Relaxed structures: Sn(100) on Ca-ended CaSnO3(010) (orthorhombic perovskite structure)

The metal film is strained to fit the substrate, and the learned potential PET-MAD placed it. DFT then relaxed the substrate's upper half and the film's two nearest planes, with the rest of the film rigid.

The strained film alone (40 Sn atoms), relaxed in r2SCAN+rVV10:
40
Lattice="0 5.6703 0 -16.4927 0 0 0 0 36.9238" pbc="T T F"
Sn -13.361 2.869 22.447
Sn -14.541 0.033 22.531
Sn -11.253 0.034 22.473
Sn -7.972 0.034 22.473
Sn -4.684 0.03 22.492
Sn -1.365 0.038 22.479
Sn -10.067 2.87 22.467
Sn -6.763 2.869 22.452
Sn -3.485 2.865 22.482
Sn -0.191 2.874 22.45
Sn -15.094 0.024 25.403
Sn -11.775 0.035 25.382
Sn -8.485 0.026 25.384
Sn -5.19 0.028 25.387
Sn -1.881 0.028 25.375
Sn -16.184 2.859 25.353
Sn -12.888 2.869 25.367
Sn -9.617 2.862 25.376
Sn -6.32 2.864 25.365
Sn -2.99 2.862 25.374
Sn -14.398 0.031 28.309
Sn -11.099 0.031 28.309
Sn -7.8 0.031 28.309
Sn -4.502 0.031 28.309
Sn -1.203 0.031 28.309
Sn -13.573 2.866 28.309
Sn -10.274 2.866 28.309
Sn -6.976 2.866 28.309
Sn -3.677 2.866 28.309
Sn -0.379 2.866 28.309
Sn -15.222 0.031 31.243
Sn -11.924 0.031 31.243
Sn -8.625 0.031 31.243
Sn -5.327 0.031 31.243
Sn -2.028 0.031 31.243
Sn -16.047 2.866 31.243
Sn -12.748 2.866 31.243
Sn -9.45 2.866 31.243
Sn -6.151 2.866 31.243
Sn -2.853 2.866 31.243

The substrate's slab alone (24 Ca, 72 O and 24 Sn atoms), relaxed in r2SCAN+rVV10:
120
Lattice="0 5.6703 0 -16.4927 0 0 0 0 36.9238" pbc="T T F"
O -14.762 1.109 5.5
O -9.265 1.109 5.5
O -3.767 1.109 5.5
O -15.477 3.944 5.5
O -9.98 3.944 5.5
O -4.482 3.944 5.5
Sn -16.396 0.029 5.933
Sn -10.898 0.029 5.933
Sn -5.401 0.029 5.933
Sn -13.843 2.864 5.933
Sn -8.346 2.864 5.933
Sn -2.848 2.864 5.933
O -12.169 1.606 6.255
O -6.671 1.606 6.255
O -1.174 1.606 6.255
O -12.573 4.441 6.255
O -7.075 4.441 6.255
O -1.578 4.441 6.255
Ca -13.629 0.289 7.794
Ca -8.132 0.289 7.794
Ca -2.634 0.289 7.794
Ca -11.112 3.124 7.794
Ca -5.614 3.124 7.794
Ca -0.117 3.124 7.794
O -14.33 2.62 7.878
O -8.832 2.62 7.878
O -3.335 2.62 7.878
O -15.909 5.455 7.878
O -10.412 5.455 7.878
O -4.914 5.455 7.878
O -12.096 1.672 9.361
O -6.598 1.672 9.361
O -1.101 1.672 9.361
O -12.645 4.507 9.361
O -7.147 4.507 9.361
O -1.65 4.507 9.361
Sn -13.745 2.826 9.84
Sn -8.247 2.826 9.84
Sn -2.749 2.826 9.84
Sn -10.996 5.661 9.84
Sn -5.498 5.661 9.84
Sn -0.001 5.661 9.84
O -14.839 1.143 10.271
O -9.342 1.143 10.271
O -3.844 1.143 10.271
O -15.398 3.978 10.271
O -9.901 3.978 10.271
O -4.403 3.978 10.271
O -11.568 0.218 11.799
O -6.07 0.218 11.799
O -0.573 0.218 11.799
Ca -16.415 2.528 11.799
Ca -10.917 2.528 11.799
Ca -5.42 2.528 11.799
O -13.171 3.053 11.799
O -7.674 3.053 11.799
O -2.176 3.053 11.799
Ca -13.822 5.364 11.799
Ca -8.324 5.364 11.799
Ca -2.827 5.364 11.799
O -14.827 1.135 13.341
O -9.329 1.135 13.341
O -3.832 1.135 13.341
O -15.41 3.97 13.341
O -9.912 3.97 13.341
O -4.415 3.97 13.341
Sn -13.744 2.834 13.77
Sn -8.247 2.834 13.77
Sn -2.749 2.834 13.77
Sn -10.995 5.669 13.77
Sn -5.498 5.669 13.77
Sn 0 5.669 13.77
O -12.079 1.696 14.192
O -6.581 1.696 14.192
O -1.083 1.696 14.192
O -12.661 4.531 14.192
O -7.163 4.531 14.192
O -1.666 4.531 14.192
Ca -13.67 0.309 15.729
Ca -8.172 0.309 15.729
Ca -2.675 0.309 15.729
O -14.311 2.612 15.737
O -8.813 2.612 15.737
O -3.315 2.612 15.737
Ca -11.07 3.144 15.729
Ca -5.572 3.144 15.729
Ca -0.075 3.144 15.729
O -15.926 5.447 15.737
O -10.429 5.447 15.737
O -4.931 5.447 15.737
O -12.043 1.726 17.289
O -6.545 1.726 17.289
O -1.048 1.726 17.289
O -12.697 4.561 17.289
O -7.199 4.561 17.289
O -1.702 4.561 17.289
Sn -13.761 2.818 17.718
Sn -8.263 2.818 17.718
Sn -2.766 2.818 17.718
Sn -16.476 5.653 17.718
Sn -10.979 5.653 17.718
Sn -5.481 5.653 17.718
O -14.777 1.081 18.106
O -9.28 1.081 18.106
O -3.782 1.081 18.106
O -15.46 3.916 18.106
O -9.962 3.916 18.106
O -4.465 3.916 18.106
Ca -11.12 2.473 19.486
Ca -5.622 2.473 19.486
Ca -0.125 2.473 19.486
Ca -13.62 5.308 19.486
Ca -8.122 5.308 19.486
Ca -2.625 5.308 19.486
O -11.472 0.227 19.669
O -5.974 0.227 19.669
O -0.477 0.227 19.669
O -13.267 3.062 19.669
O -7.77 3.062 19.669
O -2.272 3.062 19.669

The strained film alone (40 Sn atoms), relaxed in r2SCAN+rVV10:
40
Lattice="0 5.6703 0 -16.4927 0 0 0 0 36.9238" pbc="T T F"
Sn -14.565 0.153 21.981
Sn -11.266 0.153 21.981
Sn -7.967 0.153 21.981
Sn -4.669 0.153 21.981
Sn -1.37 0.153 21.981
Sn -13.456 2.988 21.982
Sn -10.157 2.988 21.982
Sn -6.859 2.988 21.982
Sn -3.56 2.988 21.982
Sn -0.262 2.988 21.982
Sn -15.094 0.159 24.877
Sn -11.795 0.159 24.877
Sn -8.496 0.159 24.877
Sn -5.198 0.159 24.877
Sn -1.899 0.159 24.877
Sn -16.221 2.995 24.877
Sn -12.923 2.995 24.877
Sn -9.624 2.995 24.877
Sn -6.326 2.995 24.877
Sn -3.027 2.995 24.877
Sn -14.419 0.161 27.817
Sn -11.121 0.161 27.817
Sn -7.822 0.161 27.817
Sn -4.524 0.161 27.817
Sn -1.225 0.161 27.817
Sn -13.595 2.996 27.817
Sn -10.296 2.996 27.817
Sn -6.998 2.996 27.817
Sn -3.699 2.996 27.817
Sn -0.4 2.996 27.817
Sn -15.244 0.161 30.751
Sn -11.945 0.161 30.751
Sn -8.647 0.161 30.751
Sn -5.348 0.161 30.751
Sn -2.05 0.161 30.751
Sn -16.069 2.996 30.751
Sn -12.77 2.996 30.751
Sn -9.472 2.996 30.751
Sn -6.173 2.996 30.751
Sn -2.874 2.996 30.751
